Relaxed structures: Cmc21 Si2N2O(110) on P-3m1 SrMg2N2(10-11)

3 cells of Si2N2O(110) on 3 of SrMg2N2(10-11), with [1-1-2] along [2-1-1-3]; the film is strained by +2.5% and −1.9% in the plane and −0.4% along its normal. The learned potential PET-MAD placed the film on the substrate, for up to three pairs of terminations. DFT then relaxed up to 6 Å on each side of the interface, with the rest of the substrate held and the rest of the film rigid, and the same atoms of each slab alone.

The strained slab of Cmc21 Si2N2O(110) alone (48 N, 24 O and 48 Si atoms), relaxed in r2SCAN+rVV10:
120
Lattice="1.8013 7.0607 0 -10.808 0 0 0 0 30.24" pbc="T T F"
N -3.885 1.722 6.595
N 0.319 4.075 6.594
N -6.286 6.429 6.595
Si -5.019 0.672 7.01
Si -0.816 3.025 7.009
Si -7.421 5.379 7.009
O -0.668 1.434 7.112
O -7.273 3.788 7.112
O -3.07 6.141 7.112
N -6.407 1.27 7.74
N -2.204 3.623 7.74
N -8.809 5.977 7.74
Si -7.767 0.228 7.988
Si -3.564 2.582 7.988
Si 0.639 4.935 7.988
Si -10.642 0.568 8.251
Si -6.439 2.921 8.251
Si -2.235 5.275 8.251
N -9.092 1.231 8.542
N -4.889 3.585 8.542
N -0.685 5.938 8.542
O -3.256 1.503 9.215
O 0.947 3.857 9.215
O -5.658 6.21 9.215
Si -2.37 0.21 9.655
N -0.712 0.664 9.719
Si -8.975 2.563 9.655
N -7.317 3.017 9.719
Si -4.771 4.917 9.655
N -3.114 5.371 9.719
N -9.531 2.034 11.198
N -5.328 4.388 11.198
N -1.125 6.741 11.198
Si 0.011 0.877 11.27
Si -6.594 3.23 11.27
Si -2.391 5.584 11.269
O -6.141 1.756 11.791
O -1.938 4.109 11.791
O -8.543 6.463 11.791
N -1.179 1.516 12.353
N -7.784 3.87 12.353
N -3.581 6.224 12.353
Si -2.515 0.485 12.673
Si -9.12 2.838 12.673
Si -4.917 5.192 12.673
Si -5.404 0.81 12.892
Si -1.201 3.163 12.892
Si -7.806 5.517 12.892
N -3.839 1.424 13.227
N 0.364 3.778 13.227
N -6.241 6.131 13.227
O -8.812 1.665 13.757
O -4.609 4.019 13.757
O -0.405 6.372 13.757
Si -7.915 0.422 14.301
Si -3.712 2.776 14.301
Si 0.491 5.13 14.301
N -6.271 0.887 14.375
N -2.067 3.241 14.375
N -8.672 5.594 14.375
N -4.281 2.293 15.848
N -0.078 4.646 15.848
N -6.683 7 15.848
Si -5.536 1.123 15.915
Si -1.333 3.477 15.915
Si -7.938 5.83 15.915
O -0.865 2.007 16.443
O -7.47 4.361 16.443
O -3.267 6.715 16.443
N -6.711 1.768 17.005
N -2.508 4.122 17.005
N -9.113 6.475 17.005
Si -8.048 0.737 17.324
Si -3.845 3.09 17.324
Si 0.359 5.444 17.324
Si -0.129 1.062 17.544
Si -6.733 3.415 17.544
Si -2.53 5.769 17.544
N -9.371 1.676 17.878
N -5.168 4.029 17.878
N -0.965 6.383 17.878
O -3.536 1.917 18.409
O 0.667 4.27 18.409
O -5.938 6.624 18.409
Si -2.646 0.671 18.951
N -1.007 1.147 19.019
Si -9.251 3.025 18.951
N -7.611 3.501 19.019
Si -5.048 5.378 18.951
N -3.408 5.854 19.019
N -3.219 0.169 20.495
N -9.823 2.523 20.495
N -5.62 4.876 20.495
Si -0.278 1.349 20.564
Si -6.883 3.703 20.564
Si -2.679 6.056 20.564
O -6.4 2.218 21.028
O -2.197 4.572 21.028
O -8.802 6.925 21.028
N -1.456 1.984 21.668
N -8.061 4.338 21.668
N -3.858 6.691 21.668
Si -2.822 0.989 21.96
Si -9.427 3.342 21.96
Si -5.224 5.696 21.96
Si -5.743 1.294 22.239
Si -1.54 3.647 22.239
Si -8.145 6.001 22.239
N -4.161 1.923 22.488
N 0.042 4.277 22.488
N -6.563 6.63 22.488
O -9.283 2.126 23.08
O -5.08 4.48 23.08
O -0.877 6.834 23.08
Si -8.106 1.055 23.213
Si -3.903 3.409 23.213
Si 0.3 5.762 23.213
N -6.617 1.454 23.648
N -2.414 3.807 23.648
N -9.019 6.161 23.648
